Relaxed crystal structures

Ag3BiSe4 (C2/m), relaxed in r2SCAN:
{"group": "C2/m", "cell": {"a": 11.032, "b": 8.069, "c": 4.183, "beta": 90.65}, "sites": [["Ag", "2a", 0, 0, 0], ["Ag", "4f", 0.25, 0.25, 0.5], ["Bi", "2b", 0, 0.5, 0], ["Se", "4h", 0, 0.2435, 0.5], ["Se", "4i", 0.24, 0, 0.8864]]}

RbAg5Se3 (P4/nbm), relaxed in r2SCAN:
{"group": "P4/nbm", "origin": 2, "cell": {"a": 6.001, "c": 11.458}, "sites": [["Rb", "2c", 0.75, 0.25, 0], ["Ag", "2b", 0.25, 0.25, 0.5], ["Ag", "8m", 0.0558, 0.9442, 0.3111], ["Se", "2d", 0.75, 0.25, 0.5], ["Se", "4g", 0.25, 0.25, 0.1758]]}

Ag3NbSe4 (P-43m), relaxed in r2SCAN:
{"group": "P-43m", "cell": {"a": 6.203}, "sites": [["Ag", "3c", 0, 0.5, 0.5], ["Nb", "1b", 0.5, 0.5, 0.5], ["Se", "4e", 0.2693, 0.2693, 0.2693]]}

RbAg5Se3 (P4/nbm), relaxed in r2SCANh:
{"group": "P4/nbm", "origin": 2, "cell": {"a": 6.019, "c": 11.415}, "sites": [["Rb", "2c", 0.75, 0.25, 0], ["Ag", "2b", 0.25, 0.25, 0.5], ["Ag", "8m", 0.0559, 0.9441, 0.3106], ["Se", "2d", 0.75, 0.25, 0.5], ["Se", "4g", 0.25, 0.25, 0.177]]}

K2Ag4Se3 (C2/m), relaxed in r2SCAN:
{"group": "C2/m", "cell": {"a": 18.041, "b": 4.433, "c": 11.891, "beta": 108.21}, "sites": [["K", "4i", 0.1641, 0, 0.3384], ["K", "4i", 0.3142, 0, 0.1577], ["Ag", "4i", 0.084, 0, 0.5799], ["Ag", "4i", 0.0879, 0, 0.0167], ["Ag", "4i", 0.4812, 0, 0.8709], ["Ag", "4i", 0.4908, 0, 0.6223], ["Se", "4i", 0.0338, 0, 0.7769], ["Se", "4i", 0.3372, 0, 0.8839], ["Se", "4i", 0.3537, 0, 0.4592]]}

AgAsSe (Pnma), relaxed in r2SCAN:
{"group": "Pnma", "cell": {"a": 12.401, "b": 3.996, "c": 6.203}, "sites": [["Ag", "4c", 0.1583, 0.25, 0.0779], ["As", "4c", 0.0117, 0.25, 0.3724], ["Se", "4c", 0.3411, 0.25, 0.2994]]}

Ag3AsSe4 (I-42m), relaxed in r2SCAN:
{"group": "I-42m", "cell": {"a": 6.003, "c": 11.605}, "sites": [["As", "2a", 0, 0, 0], ["Ag", "2b", 0, 0, 0.5], ["Ag", "4d", 0, 0.5, 0.25], ["Se", "8i", 0.2279, 0.2279, 0.1182]]}

AgInSe2 (I-42d), relaxed in r2SCAN:
{"group": "I-42d", "cell": {"a": 6.152, "c": 11.873}, "sites": [["Ag", "4a", 0, 0, 0], ["In", "4b", 0, 0, 0.5], ["Se", "8d", 0.2568, 0.25, 0.125]]}

AgSbSe2 (R-3m), relaxed in r2SCAN:
{"group": "R-3m", "cell": {"a": 4.098, "c": 19.677}, "sites": [["Ag", "3a", 0, 0, 0], ["Sb", "3b", 0, 0, 0.5], ["Se", "6c", 0, 0, 0.2517]]}

AgAsSe2 (R-3m), relaxed in r2SCAN:
{"group": "R-3m", "cell": {"a": 3.893, "c": 19.609}, "sites": [["Ag", "3a", 0, 0, 0], ["As", "3b", 0, 0, 0.5], ["Se", "6c", 0, 0, 0.2455]]}
